Relaxed structures: P4/nmm BiOI(001) on Pmn21 Te2SO7(010)

5 cells of BiOI(001) on 2 of Te2SO7(010), with [2-10] along [100]; the film is strained by +2.9% and −1.2% in the plane and +0.9% along its normal. The learned potential PET-MAD placed the film on the substrate, for up to three pairs of terminations. DFT then relaxed up to 6 Å on each side of the interface, with the rest of the substrate held and the rest of the film rigid, and the same atoms of each slab alone.

The interface (20 Bi, 20 I, 104 O, 12 S and 24 Te atoms), relaxed in r2SCAN+rVV10:
180
Lattice="0 8.8242 0 -9.1958 0 0 0 0 53.76" pbc="T T F"
O -8.877 4.415 6.52
O -4.279 4.415 6.52
S -4.868 4.416 7.808
S -0.27 4.416 7.808
O -5.733 3.195 8.022
O -1.135 3.195 8.022
O -5.73 5.638 8.025
O -1.132 5.638 8.025
O -8.465 4.413 8.938
O -3.867 4.413 8.938
Te -6.893 2.673 9.791
Te -2.295 2.673 9.791
Te -6.9 6.148 9.799
Te -2.302 6.148 9.799
O -5.221 1.97 10.406
O -0.623 1.97 10.406
O -5.231 6.855 10.413
O -0.633 6.855 10.413
O -6.379 4.411 10.46
O -1.781 4.411 10.46
O -7.51 2.403 11.714
O -2.912 2.403 11.714
O -7.518 6.41 11.72
O -2.92 6.41 11.72
O -8.683 8.822 11.751
O -4.085 8.822 11.751
Te -4.602 1.777 12.32
Te -0.004 1.777 12.32
Te -4.606 7.047 12.326
Te -0.009 7.047 12.326
O -9.06 4.412 13.318
O -4.462 4.412 13.318
O -6.175 0 13.447
O -1.577 0 13.447
O -8.094 1.22 14.238
O -3.496 1.22 14.238
O -8.094 7.604 14.238
O -3.496 7.604 14.238
S -7.258 0 14.443
S -2.66 0 14.443
S -4.959 4.412 14.689
S -0.361 4.412 14.689
O -5.795 3.192 14.894
O -1.197 3.192 14.894
O -5.795 5.632 14.894
O -1.197 5.632 14.894
O -8.473 4.412 15.684
O -3.876 4.412 15.684
O -6.761 0 15.814
O -2.163 0 15.814
Te -6.914 2.643 16.791
Te -2.316 2.643 16.791
Te -6.914 6.181 16.791
Te -2.316 6.181 16.791
O -5.194 2.091 17.376
O -0.596 2.091 17.376
O -6.479 4.412 17.4
O -1.881 4.412 17.4
O -5.194 6.733 17.376
O -0.596 6.733 17.376
O -8.778 0 18.662
O -4.18 0 18.662
O -7.493 2.321 18.686
O -2.895 2.321 18.686
O -7.493 6.503 18.686
O -2.895 6.503 18.686
Te -4.615 1.769 19.271
Te -0.017 1.769 19.271
Te -4.615 7.055 19.271
Te -0.017 7.055 19.271
O -9.06 4.412 20.248
O -4.462 4.412 20.248
O -6.175 0 20.378
O -1.577 0 20.378
O -8.094 1.22 21.169
O -3.496 1.22 21.169
O -8.094 7.604 21.169
O -3.496 7.604 21.169
S -7.258 0 21.374
S -2.66 0 21.374
S -4.959 4.412 21.619
S -0.361 4.412 21.619
O -5.795 3.192 21.824
O -1.197 3.192 21.824
O -5.795 5.632 21.824
O -1.197 5.632 21.824
O -8.473 4.412 22.615
O -3.876 4.412 22.615
O -6.761 8.823 22.748
O -2.164 8.822 22.749
Te -6.916 2.642 23.741
Te -2.322 2.639 23.725
Te -6.918 6.184 23.733
Te -2.327 6.177 23.731
O -0.632 2.018 24.323
O -6.407 4.413 24.313
O -1.816 4.408 24.305
O -5.236 6.819 24.341
O -0.641 6.802 24.337
O -5.234 2.012 24.358
O -8.726 -0.001 25.557
O -2.935 2.434 25.632
O -7.564 2.456 25.633
O -7.549 6.379 25.629
O -2.95 6.368 25.634
O -4.063 8.822 25.584
Te -0.03 1.731 26.228
Te -4.607 7.094 26.24
Te -0.019 7.09 26.235
Te -4.594 1.723 26.251
O -6.218 0.011 26.928
O -1.572 8.802 27.083
O -8.024 1.219 27.986
O -3.419 1.197 28.039
O -8.005 7.609 27.992
O -3.444 7.591 28.025
S -7.141 0.009 28.139
S -2.562 8.796 28.235
O -6.422 0.023 29.359
O -1.928 8.769 29.503
I -0.888 2.412 31.843
I -6.418 4.163 31.813
I -2.752 5.93 31.831
I -4.549 0.651 31.916
I -8.297 7.681 31.895
Bi -7.346 1.517 33.695
Bi -3.662 3.276 33.692
Bi -9.189 5.05 33.692
Bi -5.506 6.814 33.695
Bi -1.831 8.577 33.681
O -9.179 0.639 34.881
O -2.739 1.521 34.915
O -5.505 2.404 34.881
O -8.257 3.282 34.905
O -1.826 4.166 34.881
O -4.591 5.049 34.903
O -7.341 5.928 34.878
O -0.914 6.808 34.911
O -3.667 7.691 34.881
O -6.425 8.575 34.913
Bi -4.584 0.638 36.097
Bi -0.906 2.402 36.097
Bi -6.423 4.167 36.097
Bi -2.745 5.932 36.097
Bi -8.262 7.697 36.097
I -7.345 1.516 37.935
I -3.667 3.28 37.935
I -9.184 5.045 37.935
I -5.506 6.81 37.935
I -1.828 8.575 37.935
I -4.583 0.633 41.157
I -0.904 2.398 41.157
I -6.422 4.163 41.157
I -2.744 5.928 41.157
I -8.261 7.693 41.157
Bi -7.35 1.519 42.993
Bi -3.671 3.284 42.993
Bi -9.189 5.048 42.993
Bi -5.511 6.813 42.993
Bi -1.832 8.578 42.993
O -9.184 0.632 44.188
O -2.748 1.515 44.213
O -5.506 2.397 44.188
O -8.266 3.28 44.213
O -1.828 4.162 44.188
O -4.588 5.045 44.213
O -7.345 5.927 44.188
O -0.909 6.81 44.213
O -3.667 7.692 44.188
O -6.427 8.574 44.213
Bi -4.59 0.634 45.401
Bi -0.911 2.399 45.401
Bi -6.429 4.164 45.401
Bi -2.751 5.928 45.401
Bi -8.268 7.693 45.401
I -7.341 1.515 47.246
I -3.663 3.28 47.246
I -9.18 5.045 47.246
I -5.502 6.809 47.246
I -1.824 8.574 47.246

The strained slab of P4/nmm BiOI(001) alone (20 Bi, 20 I and 20 O atoms), relaxed in r2SCAN+rVV10:
60
Lattice="0 8.8242 0 -9.1958 0 0 0 0 28.8" pbc="T T F"
I -4.594 0.621 6.701
I -0.917 2.387 6.698
I -6.434 4.153 6.699
I -2.756 5.917 6.699
I -8.273 7.683 6.698
Bi -7.35 1.509 8.545
Bi -3.674 3.275 8.543
Bi -9.192 5.039 8.543
Bi -5.514 6.803 8.544
Bi -1.835 8.569 8.544
O -9.194 0.625 9.733
O -5.514 2.39 9.733
O -1.838 4.154 9.733
O -7.355 5.919 9.733
O -3.676 7.684 9.733
O -2.757 1.507 9.76
O -8.274 3.272 9.76
O -4.595 5.036 9.76
O -0.917 6.801 9.761
O -6.435 8.567 9.761
Bi -4.595 0.629 10.953
Bi -0.916 2.394 10.953
Bi -6.434 4.159 10.953
Bi -2.756 5.924 10.953
Bi -8.273 7.689 10.953
I -7.356 1.507 12.791
I -3.678 3.272 12.791
I 0.001 5.037 12.791
I -5.517 6.802 12.791
I -1.839 8.566 12.791
I -4.594 0.625 16.013
I -0.915 2.39 16.013
I -6.433 4.155 16.013
I -2.755 5.92 16.013
I -8.272 7.684 16.013
Bi -7.361 1.51 17.849
Bi -3.682 3.275 17.849
Bi -0.004 5.04 17.849
Bi -5.521 6.805 17.849
Bi -1.843 8.57 17.849
O 0.001 0.624 19.044
O -5.517 2.389 19.044
O -1.839 4.154 19.044
O -7.356 5.918 19.044
O -3.678 7.683 19.044
O -2.759 1.507 19.069
O -8.277 3.272 19.069
O -4.599 5.036 19.069
O -0.92 6.801 19.069
O -6.438 8.566 19.069
Bi -4.601 0.626 20.257
Bi -0.922 2.39 20.257
Bi -6.44 4.155 20.257
Bi -2.761 5.92 20.257
Bi -8.279 7.685 20.257
I -7.352 1.507 22.102
I -3.674 3.271 22.102
I -9.191 5.036 22.102
I -5.513 6.801 22.102
I -1.835 8.566 22.102
